Relaxed structures from a DFT study of an O vacancy holding one H in amorphous Ga-Zn oxide (Ga:Zn = 2:1)

They can include metastable forms and reference structures, such as a clean host or a free molecule. Learned potentials proposed many of the starting structures, and made any amorphous part.

A periodic cell (Ga48HO95Zn24, charge -1), relaxed in HSE06:
168
Lattice="12.9388 0 0 0 12.9388 0 0 0 12.9388" pbc="T T T"
O 0.954 6.022 0.059
O 1.157 8.847 0.142
O 10.027 12.395 0.102
O 7.578 1.267 0.179
O 3.824 5.375 0.241
O 4.253 8.299 0.322
Ga 5.385 4.39 0.355
O 8.971 4.876 0.542
Zn 3.729 12.745 0.493
Ga 9.305 1.023 0.732
O 6.834 9.305 0.938
Ga 5.084 9.813 0.948
O 10.57 2.295 1.112
O 6.157 5.856 1.182
O 11.598 10.198 1.171
O 5.293 2.871 1.329
Ga 1.075 7.423 1.31
Ga 9.966 6.203 1.415
Ga 4.46 6.822 1.411
O 1.892 12.512 1.375
Ga 6.319 1.367 1.524
O 0.559 2.642 1.648
Ga 10.54 11.708 1.743
O 5.051 0.095 1.796
Ga 11.993 1.631 2.045
O 9.678 7.957 2.019
O 12.181 12.687 2.044
O 2.652 7.16 2.207
Ga 11.293 8.79 2.319
Zn 8.174 9.123 2.256
O 12.568 7.523 2.381
O 9.49 0.328 2.485
O 10.844 5.214 2.652
O 4.758 9.812 2.74
O 3.074 4.144 2.847
O 9.162 10.835 2.832
Ga 0.824 11.981 2.789
Ga 1.327 3.551 3.028
Zn 6.627 5.446 3.055
O 7.194 1.212 3.189
Zn 4.553 3.095 3.246
O 1.127 10.149 3.156
O 4.9 6.566 3.304
Zn 3.018 10.081 3.36
O 0.912 5.246 3.535
Ga 2.698 5.849 3.506
Ga 8.092 12.428 3.561
O 8.302 6.042 3.745
Zn 4.846 12.708 3.724
O 11.787 1.849 3.877
O 6.13 3.879 4.025
Ga 9.671 4.854 4.031
Zn 12.264 6.229 3.975
Zn 9.893 1.557 4.05
O 7.542 8.946 4.131
O 11.374 9.489 4.052
O 6.5 11.621 4.134
Ga 5.944 9.878 4.227
O 3.361 11.657 4.402
O 0.778 12.601 4.531
O 4.859 1.571 4.566
O 1.462 2.622 4.635
O 9.098 3.198 4.578
Ga 0.204 9.374 4.628
Zn 9.55 9.92 4.576
Ga 6.716 2.296 4.66
Ga 0.192 1.302 5.009
O 8.996 0.129 5.061
Ga 4.806 7.102 5.066
O 0.48 7.63 5.09
Zn 7.884 7.304 5.154
O 10.849 5.639 5.257
O 3.117 6.353 5.255
O 4.772 8.938 5.35
Ga 2.21 11.686 5.84
O 6.244 6.584 6.053
O 0.965 10.277 6.051
Zn 3.861 1.498 6.191
Ga 1.354 3.477 6.312
Ga 1.561 6.709 6.258
O 9.091 10.529 6.274
O 7.244 2.151 6.417
Zn 8.956 3.157 6.545
O 0.767 5.127 6.618
O 9.219 7.787 6.601
O 2.266 0.415 6.699
O 12.868 2.108 6.691
Ga 9.121 12.304 6.692
O 8.475 5.013 6.837
Ga 10.02 6.12 6.771
O 3.093 3.147 6.897
Zn 4.002 9.12 7.217
O 3.469 10.942 7.192
Ga 6.83 5.566 7.472
O 10.726 12.678 7.461
O 2.271 7.827 7.602
Zn 0.75 9.157 7.638
O 4.984 0.752 7.696
Ga 9.206 9.311 7.661
Ga 6.749 1.227 7.913
Ga 11.551 1.392 7.911
O 7.684 12.55 7.862
O 10.057 2.489 7.979
O 12.396 7.716 8.059
O 5.747 4.299 8.244
Ga 1.572 0.744 8.384
Ga 3.955 3.823 8.372
O 10.603 5.645 8.431
Ga 4.122 12.193 8.361
O 4.712 7.878 8.524
O 12.833 0.136 8.607
O 7.638 9.652 8.584
O 10.642 9.959 8.601
O 2.881 5.195 8.847
Ga 11.668 11.549 8.81
Ga 12.463 5.97 8.858
O 7.478 6.571 8.904
Ga 3.209 6.984 9.082
O 0.172 10.274 9.138
Ga 7.25 11.321 9.22
O 1.663 2.334 9.308
Zn 6.468 8.191 9.255
Zn 1.076 4.237 9.366
O 2.67 12.606 9.431
O 7.35 2.028 9.532
Ga 9.189 6.211 9.53
O 5.391 11.441 9.5
Ga 11.72 8.646 9.584
H 11.722 2.004 9.739
Zn 9.303 2.983 9.679
O 4.288 2.832 9.96
O 9.94 7.802 9.991
Zn 6.142 3.494 10.066
Zn 1.651 11.05 10.162
O 10.956 12.254 10.392
O 12.485 6.963 10.482
O 8.933 4.714 10.592
O 3.104 9.822 10.55
O 7.926 12.011 10.741
Ga 2.783 2.227 10.807
O 2.773 6.925 10.882
Ga 4.765 10.432 10.939
Ga 11.351 0.997 10.983
O 6.104 9.155 10.958
Zn 7.891 0.923 11.136
O 9.718 1.927 11.395
O 11.553 9.351 11.371
O 1.919 3.782 11.53
Zn 9.624 11.294 11.458
O 6.4 4.351 11.761
Ga 10.064 8.19 11.801
O 8.14 7.165 11.944
O 0.699 11.43 11.883
O 11.901 4.259 12.009
Ga 2.457 5.493 11.989
Ga 12.297 6.029 12.004
Zn 2.749 8.563 11.961
O 2.691 0.924 12.108
Ga 7.898 5.371 12.082
O 12.713 1.272 12.236
Ga 7.368 8.816 12.206
O 9.008 9.626 12.2
Zn 10.23 3.614 12.632
Ga 12.735 9.999 12.597
Ga 1.095 0.075 12.694
Zn 0.384 3.153 12.655
O 4.625 11.112 12.668
O 10.918 6.916 12.87

A periodic cell (Ga48O96Zn24), relaxed in r2SCAN:
168
Lattice="12.9388 0 0 0 12.9388 0 0 0 12.9388" pbc="T T T"
Zn 0.54 3.04 0.083
O 10.088 12.399 0.107
O 7.522 1.212 0.214
O 3.862 5.384 0.183
O 1.273 8.895 0.198
Ga 5.456 4.44 0.324
O 4.317 8.287 0.294
O 9.009 4.854 0.488
Zn 3.745 12.711 0.493
Ga 9.291 1.027 0.703
O 6.933 9.36 0.884
Ga 5.151 9.807 0.901
O 11.631 10.193 1.132
O 6.152 5.902 1.23
O 10.553 2.268 1.301
O 5.296 2.923 1.31
Ga 10.069 6.171 1.296
Ga 1.081 7.405 1.255
Ga 4.445 6.818 1.403
O 1.894 12.462 1.399
Ga 6.275 1.387 1.542
O 5.003 0.119 1.83
O 9.755 7.947 1.787
Ga 10.538 11.695 1.76
O 0.564 2.567 1.928
Ga 11.953 1.587 2.248
O 2.639 7.12 2.168
Zn 8.23 9.052 2.238
O 12.149 12.658 2.17
Ga 11.326 8.799 2.297
O 12.586 7.502 2.352
O 9.41 0.294 2.483
O 10.903 5.188 2.559
O 4.755 9.807 2.685
O 9.207 10.768 2.805
O 3.012 4.155 2.856
Ga 0.84 12.012 2.854
Zn 6.61 5.457 3.083
O 7.119 1.254 3.222
Zn 4.516 3.13 3.195
Ga 1.295 3.599 3.246
O 1.115 10.167 3.207
Zn 3.018 10.106 3.311
O 4.811 6.542 3.356
Ga 2.749 5.878 3.543
Ga 8.03 12.464 3.559
O 0.939 5.312 3.739
O 8.312 6.093 3.696
Zn 4.792 12.759 3.753
Ga 9.681 4.869 3.902
Zn 9.809 1.586 4.045
Zn 12.29 6.327 3.986
O 11.726 1.839 4.068
O 6.049 3.929 4.055
O 7.527 8.95 4.07
O 11.379 9.417 4.059
O 6.46 11.645 4.115
Ga 5.936 9.893 4.163
O 3.328 11.676 4.378
O 9.043 3.261 4.489
O 4.741 1.625 4.598
Zn 9.581 9.969 4.563
O 0.825 12.734 4.565
Ga 6.592 2.32 4.679
Ga 0.21 9.396 4.688
O 1.393 2.778 4.889
O 8.909 0.191 5.064
O 10.856 5.666 5.145
Ga 4.784 7.135 5.113
Zn 7.843 7.337 5.104
Ga 0.182 1.381 5.192
O 0.479 7.665 5.238
O 3.106 6.345 5.338
O 4.76 8.986 5.309
Ga 2.178 11.807 5.821
O 6.248 6.667 6.082
O 0.891 10.424 6.066
O 9.068 10.612 6.229
Zn 3.773 1.648 6.256
O 7.141 2.225 6.42
Zn 8.872 3.193 6.438
Ga 1.662 6.813 6.401
O 9.241 7.862 6.516
Ga 1.224 3.591 6.599
Ga 9.929 6.145 6.594
O 2.179 0.529 6.737
Ga 9.079 12.394 6.696
O 8.428 5.06 6.773
O 12.78 2.263 6.854
O 0.606 5.321 7.007
O 2.96 3.217 7.091
Zn 4.107 9.286 7.17
O 3.436 11.061 7.17
Ga 6.817 5.616 7.487
O 10.681 12.745 7.478
O 2.379 8.1 7.574
Ga 9.188 9.383 7.582
O 4.927 0.869 7.749
Zn 0.933 9.392 7.684
Ga 6.719 1.3 7.938
O 9.832 2.435 7.856
O 7.63 12.6 7.856
Ga 11.445 1.504 8.02
O 10.7 5.638 8.181
O 5.727 4.383 8.281
O 12.689 7.832 8.333
Ga 3.871 4.085 8.439
O 2.957 5.612 8.399
Ga 12.502 6.031 8.441
Ga 4.116 12.271 8.369
Ga 1.532 0.787 8.465
O 4.822 8.116 8.533
O 12.789 0.199 8.621
O 7.699 9.708 8.603
O 10.616 10.034 8.563
Ga 11.634 11.674 8.782
O 7.605 6.626 8.873
Ga 3.312 7.232 9.081
O 0.145 10.395 9.148
Ga 7.245 11.376 9.224
Zn 6.577 8.23 9.257
Ga 9.329 6.173 9.396
O 1.534 2.327 9.489
Ga 11.755 8.898 9.513
O 5.378 11.445 9.469
O 2.668 12.639 9.467
O 7.299 2.046 9.584
Zn 9.485 2.952 9.688
O 11.501 2.259 9.809
O 10.281 7.63 9.947
O 4.178 3.13 10.059
Zn 6.122 3.529 10.054
O 12.89 5.392 10.105
Zn 1.688 11.081 10.187
Zn 0.068 3.413 10.259
O 10.936 12.26 10.423
O 9.093 4.712 10.5
O 3.108 9.779 10.508
O 2.813 6.931 10.848
O 7.877 12.051 10.775
Ga 2.779 2.271 10.88
Ga 4.784 10.405 10.9
O 6.17 9.168 10.958
Zn 7.793 0.976 11.177
Ga 11.292 0.952 11.181
O 11.837 9.046 11.373
Zn 9.565 11.36 11.466
O 9.656 1.848 11.662
O 6.49 4.397 11.734
Ga 10.166 8.092 11.745
O 1.888 3.707 11.75
Ga 2.491 5.462 11.923
Ga 12.374 5.747 11.866
O 8.28 7.174 11.881
O 0.7 11.427 11.863
Ga 8.035 5.359 11.958
Zn 2.812 8.549 11.977
O 9.154 9.591 12.029
O 2.718 0.908 12.139
O 12.013 3.975 12.156
Ga 7.479 8.834 12.165
O 12.735 1.247 12.341
Ga 12.816 9.982 12.621
O 4.633 11.1 12.63
Ga 1.124 0.042 12.72
O 11.039 6.712 12.666
Zn 10.269 3.521 12.782
O 0.964 6.071 12.867

A periodic cell (Ga48HO95Zn24, charge +1), relaxed in r2SCAN:
168
Lattice="12.9388 0 0 0 12.9388 0 0 0 12.9388" pbc="T T T"
Zn 0.411 2.955 0.001
O 7.517 1.288 0.095
O 1.271 8.767 0.138
Ga 5.465 4.511 0.227
O 3.834 5.4 0.151
O 4.307 8.296 0.302
Zn 3.818 12.708 0.429
O 8.881 4.836 0.552
Ga 9.163 0.838 0.722
Zn 10.414 3.654 0.894
O 6.965 9.343 0.892
Ga 5.189 9.803 0.866
O 11.746 10.085 1.063
O 5.29 3 1.237
O 6.129 5.951 1.168
Ga 9.975 6.209 1.203
Ga 0.976 7.336 1.255
Ga 6.28 1.481 1.438
Ga 4.392 6.817 1.398
O 1.936 12.411 1.352
O 10.381 1.922 1.644
Ga 10.571 11.505 1.657
O 5.045 0.189 1.778
O 9.71 7.88 1.759
O 0.399 2.566 1.911
O 2.558 7.083 2.167
O 12.121 12.496 2.2
O 8.976 12.573 2.162
Zn 8.228 9.002 2.287
Ga 11.992 1.385 2.382
O 10.754 4.981 2.362
O 12.482 7.437 2.358
Ga 11.23 8.817 2.371
O 4.813 9.918 2.636
O 2.906 4.171 2.787
O 9.797 10.218 2.762
Ga 0.882 11.87 2.776
Zn 6.601 5.531 3.01
O 7.147 1.451 3.148
Zn 4.472 3.237 3.075
Ga 1.211 3.57 3.218
O 1.198 10.053 3.186
O 4.817 6.604 3.287
Zn 3.087 10.014 3.322
Ga 2.64 5.866 3.56
Ga 7.862 12.706 3.601
O 8.278 6.172 3.691
Zn 4.712 12.816 3.67
O 0.854 5.259 3.803
Ga 9.66 4.979 3.854
O 5.97 4.034 4.024
O 7.457 9.049 4.056
O 11.844 1.666 4.196
Zn 12.429 6.537 4.189
Ga 5.905 10.005 4.162
O 6.411 11.78 4.204
O 11.554 9.12 4.253
O 3.398 11.626 4.35
Zn 9.991 1.785 4.379
O 0.926 12.648 4.446
O 4.667 1.687 4.513
O 9.052 3.375 4.485
Ga 6.461 2.411 4.622
Ga 0.379 9.308 4.724
Zn 9.915 10.039 4.661
O 1.439 2.738 4.855
O 9.002 0.27 4.981
O 10.844 5.801 5.048
Ga 4.779 7.169 5.032
Zn 7.811 7.456 5.072
O 4.672 9.027 5.223
Ga 0.395 1.239 5.282
O 3.176 6.26 5.319
O 0.745 7.62 5.356
Ga 2.231 11.752 5.762
O 6.231 6.789 6.063
O 0.904 10.448 6.063
Zn 3.675 1.691 6.17
O 9.13 10.705 6.184
O 7.087 2.19 6.341
Zn 8.633 3.326 6.401
Ga 1.186 3.602 6.532
Ga 9.919 6.231 6.529
O 9.233 7.937 6.473
O 2.01 0.529 6.629
Ga 1.892 6.691 6.602
Ga 9.05 12.476 6.652
O 8.39 5.178 6.751
O 12.836 2.236 6.866
O 0.592 5.291 7.035
O 2.92 3.252 7.063
Zn 4.152 9.281 7.132
O 3.469 11.065 7.11
Ga 6.758 5.73 7.468
Ga 9.177 9.445 7.536
O 4.796 0.858 7.632
O 10.073 2.815 7.616
O 2.442 8.198 7.619
Zn 0.93 9.363 7.641
O 10.572 12.936 7.566
O 7.548 12.623 7.742
Ga 6.569 1.291 7.87
H 10.389 3.701 7.878
Ga 11.478 1.614 8.081
O 10.69 5.61 8.097
O 5.672 4.451 8.201
O 2.973 5.794 8.18
Ga 4.1 12.245 8.338
Ga 1.492 0.761 8.423
Ga 3.815 4.197 8.359
O 12.733 7.783 8.365
Ga 12.495 5.993 8.471
O 4.887 8.14 8.533
O 10.651 10.058 8.451
O 7.698 9.76 8.556
O 12.712 0.282 8.741
Ga 11.619 11.697 8.74
O 7.597 6.621 8.891
Ga 3.341 7.345 9.119
O 0.141 10.416 9.069
Ga 7.219 11.429 9.158
Zn 6.635 8.258 9.275
O 1.52 2.304 9.442
Ga 9.327 6.154 9.356
Ga 11.754 8.908 9.444
O 5.362 11.446 9.445
O 2.61 12.579 9.378
O 7.008 1.96 9.522
Zn 12.784 3.174 9.846
O 10.239 7.665 9.837
O 4.055 3.33 10.031
Zn 6.046 3.552 9.98
O 12.8 5.225 10.118
Zn 1.705 10.988 10.125
O 10.949 12.059 10.422
O 9.237 4.732 10.517
O 3.139 9.686 10.464
Zn 10.483 3.229 10.672
O 7.911 12.111 10.677
O 2.786 6.85 10.816
Ga 2.737 2.332 10.86
Ga 4.803 10.366 10.871
Zn 7.904 1.083 10.994
O 6.217 9.168 10.97
O 11.836 9.013 11.291
Zn 9.466 11.216 11.333
Ga 11.217 0.45 11.617
O 9.781 1.663 11.608
O 6.498 4.417 11.641
Ga 10.181 8.053 11.663
O 1.819 3.652 11.811
O 8.304 7.116 11.841
O 0.74 11.356 11.808
Ga 8.093 5.282 11.913
Ga 2.425 5.406 11.94
Ga 12.298 5.581 11.88
Zn 2.829 8.472 11.969
O 2.765 0.883 12.05
O 9.161 9.528 12.055
Ga 7.489 8.739 12.201
O 12.754 1.115 12.367
O 11.699 3.884 12.353
Ga 12.859 9.882 12.549
O 11.005 6.663 12.594
O 4.655 11.087 12.584
Ga 1.228 12.901 12.648
O 0.877 5.965 12.877
O 10.237 12.373 12.934

A periodic cell (Ga48HO95Zn24, charge +1), relaxed in HSE06:
168
Lattice="12.9388 0 0 0 12.9388 0 0 0 12.9388" pbc="T T T"
Zn 0.407 2.952 0.002
O 10.229 12.376 0.011
O 7.524 1.274 0.115
O 3.834 5.392 0.137
O 1.264 8.747 0.125
Ga 5.465 4.511 0.222
O 4.309 8.293 0.312
Zn 3.818 12.703 0.432
O 8.885 4.847 0.535
Ga 9.162 0.829 0.748
Zn 10.41 3.659 0.887
O 6.972 9.336 0.883
Ga 5.2 9.794 0.868
O 11.752 10.086 1.061
O 5.301 3.001 1.231
O 6.111 5.941 1.176
Ga 9.975 6.214 1.192
Ga 0.976 7.323 1.246
Ga 6.282 1.482 1.446
Ga 4.386 6.806 1.392
O 1.932 12.421 1.353
O 10.392 1.922 1.628
Ga 10.587 11.508 1.664
O 5.036 0.21 1.781
O 9.721 7.877 1.766
O 0.393 2.574 1.918
O 2.555 7.059 2.149
O 12.13 12.5 2.204
O 8.994 12.582 2.194
Zn 8.238 9.007 2.282
Ga 11.992 1.387 2.382
O 10.736 4.986 2.354
O 12.491 7.443 2.352
Ga 11.238 8.818 2.364
O 4.822 9.928 2.634
O 2.905 4.16 2.803
O 9.807 10.222 2.757
Ga 0.892 11.881 2.784
Zn 6.593 5.522 3.016
Zn 4.472 3.223 3.066
O 7.137 1.448 3.162
Ga 1.208 3.575 3.221
O 1.212 10.067 3.19
O 4.797 6.597 3.288
Zn 3.103 10.027 3.336
Ga 2.649 5.861 3.554
Ga 7.863 12.714 3.618
O 8.268 6.164 3.698
Zn 4.722 12.815 3.675
O 0.861 5.267 3.788
Ga 9.66 4.989 3.853
O 5.965 4.018 4.019
O 7.454 9.044 4.046
O 11.84 1.648 4.193
Zn 12.437 6.54 4.188
O 11.572 9.133 4.237
Ga 5.912 10 4.156
O 6.418 11.772 4.202
Zn 9.994 1.785 4.398
O 3.39 11.641 4.353
O 4.662 1.682 4.526
O 9.078 3.385 4.497
O 0.923 12.655 4.453
Ga 6.443 2.405 4.636
Ga 0.391 9.312 4.715
Zn 9.945 10.051 4.657
O 1.415 2.751 4.86
O 8.99 0.28 5.002
O 10.837 5.821 5.041
Ga 4.773 7.167 5.028
Zn 7.805 7.458 5.073
O 4.679 9.023 5.216
Ga 0.39 1.245 5.28
O 3.167 6.276 5.312
O 0.74 7.629 5.363
Ga 2.231 11.757 5.767
O 6.221 6.783 6.058
O 0.916 10.444 6.057
Zn 3.675 1.685 6.189
O 9.157 10.71 6.184
O 7.077 2.202 6.351
Zn 8.623 3.342 6.401
Ga 1.183 3.596 6.543
Ga 9.916 6.239 6.524
O 9.231 7.942 6.476
O 2.011 0.527 6.635
Ga 1.888 6.69 6.599
Ga 9.053 12.474 6.664
O 8.387 5.192 6.751
O 12.834 2.231 6.867
O 0.596 5.288 7.043
O 2.917 3.256 7.063
Zn 4.139 9.279 7.126
O 3.479 11.072 7.104
Ga 6.756 5.739 7.468
Ga 9.18 9.451 7.532
O 4.803 0.849 7.641
O 10.078 2.815 7.601
O 2.432 8.189 7.625
Zn 0.911 9.352 7.63
O 10.561 12.934 7.59
O 7.55 12.625 7.745
Ga 6.571 1.289 7.875
H 10.398 3.693 7.866
Ga 11.474 1.61 8.081
O 10.684 5.621 8.088
O 5.67 4.465 8.205
O 2.978 5.79 8.171
Ga 4.101 12.241 8.342
Ga 1.488 0.747 8.426
Ga 3.819 4.197 8.354
O 12.718 7.784 8.365
Ga 12.485 5.997 8.465
O 4.876 8.141 8.531
O 7.697 9.77 8.54
O 10.645 10.059 8.461
O 12.708 0.277 8.728
Ga 11.616 11.697 8.76
O 7.596 6.632 8.883
Ga 3.341 7.331 9.111
O 0.136 10.411 9.067
Ga 7.215 11.43 9.155
Ga 9.322 6.16 9.348
Zn 6.626 8.271 9.263
O 1.53 2.286 9.441
Ga 11.751 8.911 9.445
O 2.607 12.566 9.368
O 6.998 1.954 9.528
O 5.363 11.447 9.45
Zn 12.809 3.182 9.849
O 10.241 7.661 9.837
O 4.05 3.326 10.023
Zn 6.039 3.551 9.981
O 12.787 5.232 10.11
Zn 1.703 10.981 10.132
O 10.962 12.057 10.444
O 9.227 4.739 10.504
O 3.15 9.7 10.486
Zn 10.464 3.224 10.652
O 7.913 12.104 10.668
O 2.792 6.841 10.808
Ga 2.738 2.329 10.857
Ga 4.811 10.373 10.881
Zn 7.901 1.073 11.001
O 6.221 9.172 10.969
O 11.835 9.011 11.289
Zn 9.464 11.222 11.343
Ga 11.208 0.457 11.63
O 9.777 1.659 11.598
O 6.498 4.422 11.643
Ga 10.182 8.05 11.655
O 1.815 3.65 11.799
O 8.303 7.117 11.838
O 0.751 11.346 11.822
Ga 8.093 5.287 11.902
Ga 2.422 5.402 11.934
Ga 12.293 5.577 11.873
O 2.762 0.88 12.045
Zn 2.837 8.465 11.967
O 9.162 9.521 12.041
Ga 7.494 8.739 12.193
O 11.7 3.883 12.343
O 12.755 1.106 12.368
Ga 12.861 9.873 12.548
O 11.003 6.662 12.586
O 4.673 11.085 12.595
Ga 1.229 12.898 12.647
O 0.873 5.96 12.863

A periodic cell (Ga48HO95Zn24, charge +1), relaxed in r2SCAN:
168
Lattice="12.9388 0 0 0 12.9388 0 0 0 12.9388" pbc="T T T"
O 7.551 1.344 0.108
Zn 0.565 2.907 0.071
Ga 5.495 4.549 0.249
O 3.854 5.425 0.175
O 1.281 8.769 0.154
O 4.316 8.32 0.319
O 8.863 4.851 0.534
Zn 3.813 12.735 0.453
Ga 9.129 0.775 0.772
O 6.979 9.365 0.899
Ga 5.204 9.827 0.877
Zn 10.241 3.613 1.025
O 11.747 10.073 1.053
O 6.144 5.996 1.191
Ga 9.958 6.203 1.236
O 5.331 3.045 1.271
Ga 0.994 7.348 1.286
O 1.925 12.417 1.344
Ga 4.405 6.845 1.417
Ga 6.301 1.518 1.459
Ga 10.579 11.486 1.63
O 10.366 1.867 1.655
O 5.051 0.237 1.796
O 9.714 7.881 1.766
O 0.429 2.543 1.951
O 8.927 12.481 2.137
O 2.574 7.099 2.189
O 12.118 12.483 2.194
Zn 8.241 9.022 2.294
Ga 11.997 1.371 2.385
O 10.693 4.951 2.403
O 12.481 7.424 2.366
Ga 11.239 8.812 2.384
O 4.818 9.924 2.646
O 2.944 4.162 2.816
O 9.834 10.208 2.778
Ga 0.883 11.864 2.772
Zn 6.614 5.558 3.026
Zn 4.521 3.245 3.132
O 7.202 1.467 3.161
Ga 1.244 3.575 3.241
O 1.209 10.05 3.19
O 4.806 6.594 3.314
Zn 3.098 10.035 3.334
Ga 2.681 5.868 3.574
Ga 7.854 12.691 3.603
O 8.297 6.162 3.722
Zn 4.731 12.85 3.7
O 0.881 5.272 3.791
Ga 9.652 4.953 3.939
O 6.032 4.048 4.041
O 7.439 9.027 4.042
O 11.844 1.653 4.191
Zn 12.45 6.536 4.213
Ga 5.905 10.002 4.174
O 6.404 11.779 4.217
O 11.58 9.112 4.268
Zn 9.997 1.756 4.441
O 3.415 11.647 4.363
O 0.94 12.643 4.438
O 4.744 1.713 4.556
Ga 6.572 2.454 4.67
O 9.101 3.358 4.655
Ga 0.404 9.308 4.739
Zn 9.955 10.032 4.685
O 1.45 2.741 4.872
O 9.02 0.213 4.964
O 10.872 5.797 5.07
Ga 4.793 7.166 5.064
Zn 7.83 7.466 5.088
O 4.679 9.026 5.242
Ga 0.41 1.234 5.264
O 3.191 6.253 5.346
O 0.759 7.619 5.378
Ga 2.246 11.764 5.777
O 6.254 6.772 6.072
O 0.93 10.449 6.074
Zn 3.713 1.704 6.193
O 9.048 10.637 6.165
O 7.17 2.217 6.386
O 9.237 7.909 6.486
O 1.998 0.546 6.638
Zn 8.827 3.261 6.649
Ga 1.177 3.594 6.553
Ga 9.945 6.208 6.554
Ga 1.905 6.685 6.625
Ga 9.057 12.41 6.635
O 12.78 2.24 6.815
O 8.434 5.131 6.805
O 2.913 3.246 7.082
O 0.601 5.284 7.058
Zn 4.154 9.301 7.147
O 3.483 11.09 7.126
O 10.716 12.726 7.352
Ga 6.789 5.703 7.468
Ga 9.173 9.416 7.549
O 4.838 0.866 7.641
O 2.458 8.204 7.625
Zn 0.935 9.353 7.65
O 7.604 12.625 7.772
Ga 6.621 1.3 7.881
Ga 11.427 1.477 7.896
O 9.876 2.433 8.008
O 10.72 5.673 8.125
O 5.675 4.453 8.212
O 2.977 5.801 8.199
Ga 1.473 0.773 8.437
Ga 3.82 4.204 8.362
O 12.788 7.771 8.418
O 10.671 10.014 8.434
Ga 4.116 12.271 8.356
Ga 12.512 5.98 8.507
O 4.885 8.168 8.553
O 7.719 9.765 8.596
Ga 11.647 11.657 8.719
O 12.677 0.319 8.757
O 7.594 6.648 8.877
Ga 3.349 7.354 9.131
O 0.157 10.417 9.075
Ga 7.237 11.438 9.185
Ga 9.327 6.18 9.332
Zn 6.633 8.268 9.288
O 1.491 2.324 9.445
O 2.608 12.602 9.382
O 7.004 1.965 9.549
Ga 11.755 8.88 9.456
O 5.375 11.463 9.461
Zn 12.706 3.145 9.837
Zn 10.191 3.082 9.867
O 10.232 7.68 9.865
O 4.05 3.332 10.031
Zn 6.038 3.552 9.996
Zn 1.721 10.997 10.127
O 12.815 5.238 10.174
O 9.208 4.722 10.441
O 10.94 12.072 10.385
O 3.152 9.71 10.489
O 7.915 12.117 10.713
Ga 2.725 2.339 10.846
O 2.796 6.866 10.833
Ga 4.817 10.389 10.891
Zn 7.959 1.1 10.988
O 6.222 9.179 10.989
O 11.853 8.988 11.304
Zn 9.488 11.218 11.326
O 9.827 1.773 11.406
Ga 11.196 0.522 11.54
O 6.495 4.442 11.645
Ga 10.18 8.05 11.688
H 11.367 3.414 11.84
O 1.859 3.665 11.841
O 0.735 11.357 11.802
Ga 8.118 5.272 11.862
Ga 12.333 5.647 11.894
O 8.318 7.118 11.854
Ga 2.45 5.424 11.958
Zn 2.844 8.49 11.984
O 2.742 0.904 12.063
O 9.177 9.54 12.08
Ga 7.501 8.746 12.211
O 12.742 1.143 12.362
Ga 12.872 9.878 12.546
O 11.765 3.92 12.582
O 10.995 6.643 12.618
O 4.666 11.118 12.604
Ga 1.207 12.904 12.639
O 0.898 5.965 12.913
O 10.249 12.425 12.909
